Relaxed surfaces of MgCa2Pd3 (R-3m)

Miller indices refer to the conventional cell with roughly a = 5.6 Å, c = 13.2 Å. A slab's termination, or an adsorbate's site, needn't be the most stable one. Unless it was free, the lattice is the bulk crystal's, which may come from another functional.

A (0001) slab (16 Ca, 8 Mg and 24 Pd atoms), relaxed in r2SCAN:
48
Lattice="5.7214 0 0 0 9.9097 0 0 0 31.6678" pbc="T T F"
Mg 0 0.016 7.581
Ca 2.861 2.068 8.049
Ca 0 6.446 8.136
Pd 0 1.738 9.522
Pd 1.45 4.201 9.636
Pd 4.272 4.201 9.636
Pd 2.861 6.586 9.648
Pd 1.448 9.06 9.577
Pd 4.273 9.06 9.577
Ca 2.861 1.632 11.193
Ca 0 6.628 11.259
Mg 0 3.313 11.649
Mg 2.861 8.25 11.666
Ca 0 0.014 12.057
Ca 2.861 4.955 12.165
Pd 1.431 2.478 13.742
Pd 4.291 2.478 13.742
Pd 0 4.952 13.77
Pd 1.442 7.434 13.787
Pd 4.28 7.434 13.787
Pd 2.861 9.898 13.759
Ca 2.861 4.966 15.342
Ca 0 9.899 15.271
Mg 2.861 1.653 15.817
Mg 0 6.605 15.851
Ca 0 3.292 16.326
Ca 2.861 8.269 16.396
Pd 1.419 0.824 17.881
Pd 4.302 0.824 17.881
Pd 2.861 3.307 17.898
Pd 1.43 5.78 17.926
Pd 4.291 5.78 17.926
Pd 0 8.27 17.908
Ca 0 3.303 19.502
Ca 2.861 8.244 19.611
Mg 0 0.008 20.002
Mg 2.861 4.945 20.019
Ca 2.861 1.631 20.409
Ca 0 6.626 20.475
Pd 0 1.672 22.02
Pd 1.411 4.057 22.032
Pd 4.31 4.057 22.032
Pd 2.861 6.52 22.146
Pd 1.413 9.108 22.091
Pd 4.309 9.108 22.091
Ca 2.861 1.812 23.532
Ca 0 6.19 23.619
Mg 2.861 8.242 24.087

A (01-15) slab (20 Ca, 10 Mg and 30 Pd atoms), relaxed in r2SCAN:
60
Lattice="9.68 0 0 -3.3817 10.9317 0 0 0 26.1698" pbc="T T F"
Pd 1.727 3.527 7.877
Ca 6.902 2.146 8.211
Ca 5.154 7.568 8.267
Mg 4.114 4.259 8.555
Ca 1.41 6.355 8.649
Mg 2.499 9.769 8.563
Ca 3.072 1.018 8.656
Pd 0.072 1.565 8.827
Pd -0.75 4.208 8.825
Pd -1.637 7.041 8.849
Pd -2.442 9.657 8.853
Pd 6.415 4.962 9.711
Pd 4.739 10.46 9.747
Ca -0.117 8.943 10.594
Ca 1.605 3.492 10.672
Pd 3.028 8.376 10.734
Pd 5.546 0.259 10.751
Pd 4.758 2.924 10.783
Pd 3.883 5.735 10.775
Mg 0.763 0.234 10.908
Mg -0.94 5.696 10.905
Ca 7.995 2.464 11.18
Ca 6.305 7.946 11.198
Pd 3.087 0.954 11.935
Pd 1.39 6.419 11.934
Ca 6.08 4.871 12.689
Ca 4.402 10.348 12.732
Pd 0.525 1.654 13.092
Mg 5.374 1.65 13.09
Pd -0.317 4.394 13.085
Pd -1.159 7.133 13.078
Mg 3.672 7.137 13.08
Pd -2.008 9.859 13.085
Ca 1.262 9.37 13.438
Ca 2.965 3.917 13.481
Pd 7.656 2.368 14.236
Pd 5.959 7.833 14.235
Ca 2.741 0.841 14.972
Ca 1.05 6.323 14.99
Mg 0.306 3.091 15.265
Mg -1.397 8.553 15.262
Pd 6.018 0.411 15.436
Pd 5.163 3.052 15.395
Pd 4.288 5.863 15.386
Pd 3.5 8.528 15.419
Ca 7.441 5.295 15.497
Ca 5.782 10.776 15.576
Pd 0.926 9.259 16.423
Pd 2.631 3.825 16.458
Pd 1.003 1.746 17.321
Pd 0.116 4.579 17.345
Pd -0.706 7.223 17.342
Pd -1.573 10.062 17.317
Ca 7.636 2.432 17.521
Ca 5.974 7.769 17.514
Mg 4.932 4.529 17.614
Mg 3.165 9.95 17.607
Ca 3.892 1.22 17.903
Ca 2.144 6.642 17.959
Pd 7.319 5.26 18.293
